Tetragonal Ti8Mn3Ag from first principles

Ti8Mn3Ag was modelled from Ti8Co3Ag (P4/mmm; itself a constructed crystal) by replacing Co by Mn.

How was it computed?
r2SCAN: meta-GGA DFT (our DFT code), gave the structure
HSE06: hybrid DFT (our DFT code), at the r2SCAN geometry
PBEsol: plane-wave DFT (VASP), relaxed for itself
PET-OMat-S: machine-learned potential, relaxed for itself

Computing times, on virtual CPUs of a shared AMD EPYC server
Method | k-points | One run
r2SCAN (our DFT code) | 12×12×2 | 75 s on 1 CPU
r2SCAN (VASP) | 12×12×2 | not given
PBEsol (VASP) | 12×12×2 | not given
r2SCAN (our DFT code, second run) | 12×12×2 | 70 s on 1 CPU
HSE06 (our DFT code) | 11×11×2 | 52 s on 8 CPUs
PET-OMat-S | n/a | under 1 s on 1 CPU
One run is the wall time to compute the 12-atom cell from scratch, at fixed geometry with those k-points, plus any analysis of its bands, orbitals and charges, which differs between methods.

The properties listed below are for a state with no moment on Mn. The formation energy's elemental references include antiferromagnetic fcc Mn. HSE06 tends to make a metal's bands too wide and its moments too large, so a GGA is often nearer to measurement. The density of states is a broadened average over interpolated bands, and can be 20% or more from the value at the Fermi level itself.

Where are the atoms?
Tetragonal, P4/mmm (No. 123), with a = 3.002 Å, c = 20.162 Å
Ti 2g (0, 0, 0.1697), 2g (0, 0, 0.3101), 2h (1/2, 1/2, 0.0695), 2h (1/2, 1/2, 0.4018)
Mn 1a (0, 0, 0), 2h (1/2, 1/2, 0.2356)
Ag 1b (0, 0, 1/2)

What does the calculation predict?
Formation energy (eV/atom): r2SCAN gives −0.046, PBEsol gives −0.155, PET-OMat-S gives −0.159
Volume per atom (Å³): r2SCAN gives 15.15, PBEsol gives 14.64, PET-OMat-S gives 15.31
Bulk modulus (GPa): PET-OMat-S gives 127
Density of states within 0.4 eV of E_F (states/eV per atom): r2SCAN gives 1.07, HSE06 gives 0.68, PBEsol gives 1.22

It has no band gap in r2SCAN, and the states at the Fermi level are mainly Ti d. It has none in HSE06 either.

What is known of its stability?
At 0 K, PET-OMat-S finds no imaginary vibration in a supercell of 48 atoms.